Relaxed structures: Ag(111) on AlF3(11−20) (rhombohedral trifluoride structure)

The metal film is strained to fit the substrate, and the learned potential PET-MAD placed it. DFT then relaxed the substrate's upper half and the film's two nearest planes, with the rest of the film rigid.

The substrate's slab alone (16 Al and 48 F atoms), relaxed in r2SCAN+rVV10:
64
Lattice="0.2838 4.9942 0 -13.8675 0 0 0 0 30.6523" pbc="T T F"
F -10.87 0.873 5.5
F -3.936 0.873 5.5
F -13.116 4.122 5.5
F -6.182 4.122 5.5
F -8.668 0 6.392
F -1.734 0 6.392
Al -10.415 0.057 6.85
Al -3.481 0.057 6.85
Al -13.571 4.937 6.85
Al -6.637 4.937 6.85
F -12.135 0 7.476
F -5.201 0 7.476
F -7.142 1.531 7.646
F -0.208 1.531 7.646
F -9.909 3.464 7.646
F -2.976 3.464 7.646
F -9.968 1.031 8.248
F -3.035 1.031 8.248
F -7.084 3.963 8.249
F -0.15 3.963 8.249
F -11.992 2.497 8.707
F -5.059 2.497 8.707
Al -13.719 2.47 9.167
Al -10.266 2.525 9.167
Al -6.786 2.47 9.167
Al -3.332 2.525 9.167
F -8.526 2.497 9.636
F -1.592 2.497 9.636
F -13.46 0.996 10.129
F -6.526 0.996 10.129
F -10.524 3.998 10.129
F -3.591 3.998 10.129
F -10.642 1.528 10.637
F -3.709 1.528 10.637
F -13.343 3.466 10.637
F -6.409 3.466 10.637
F -8.668 0 11.107
F -1.734 0 11.107
Al -10.405 0.032 11.578
Al -3.472 0.032 11.578
Al -13.58 4.962 11.578
Al -6.646 4.962 11.578
F -12.134 0 12.027
F -5.201 0 12.027
F -7.226 1.462 12.497
F -0.293 1.462 12.497
F -9.825 3.532 12.498
F -2.891 3.532 12.498
F -10.052 0.965 13.104
F -3.118 0.965 13.104
F -6.999 4.029 13.104
F -0.065 4.029 13.104
F -11.992 2.497 13.266
F -5.058 2.497 13.266
Al -13.712 2.438 13.893
Al -6.778 2.438 13.893
Al -10.272 2.555 13.894
Al -3.339 2.555 13.894
F -8.525 2.497 14.355
F -1.591 2.497 14.355
F -13.255 1.612 15.238
F -6.321 1.612 15.238
F -10.73 3.377 15.241
F -3.796 3.377 15.241

The strained film alone (40 Ag atoms), relaxed in r2SCAN+rVV10:
40
Lattice="0.2838 4.9942 0 -13.8675 0 0 0 0 30.6523" pbc="T T F"
Ag -12.286 2.352 17.392
Ag -9.513 2.352 17.392
Ag -6.739 2.352 17.392
Ag -3.966 2.352 17.392
Ag -1.192 2.352 17.392
Ag -13.531 4.849 17.392
Ag -10.758 4.849 17.392
Ag -7.984 4.849 17.392
Ag -5.211 4.849 17.392
Ag -2.437 4.849 17.392
Ag -13.649 1.465 19.771
Ag -10.875 1.465 19.771
Ag -8.102 1.465 19.771
Ag -5.328 1.465 19.771
Ag -2.555 1.465 19.771
Ag -12.12 3.962 19.771
Ag -9.347 3.962 19.771
Ag -6.573 3.962 19.771
Ag -3.799 3.962 19.771
Ag -1.026 3.962 19.771
Ag -12.222 0.576 22.137
Ag -9.448 0.576 22.137
Ag -6.675 0.576 22.137
Ag -3.901 0.576 22.137
Ag -1.128 0.576 22.137
Ag -13.466 3.073 22.137
Ag -10.693 3.073 22.137
Ag -7.92 3.073 22.137
Ag -5.146 3.073 22.137
Ag -2.373 3.073 22.137
Ag -12.127 2.241 24.49
Ag -9.354 2.241 24.49
Ag -6.58 2.241 24.49
Ag -3.806 2.241 24.49
Ag -1.033 2.241 24.49
Ag -13.372 4.738 24.49
Ag -10.598 4.738 24.49
Ag -7.825 4.738 24.49
Ag -5.051 4.738 24.49
Ag -2.278 4.738 24.49
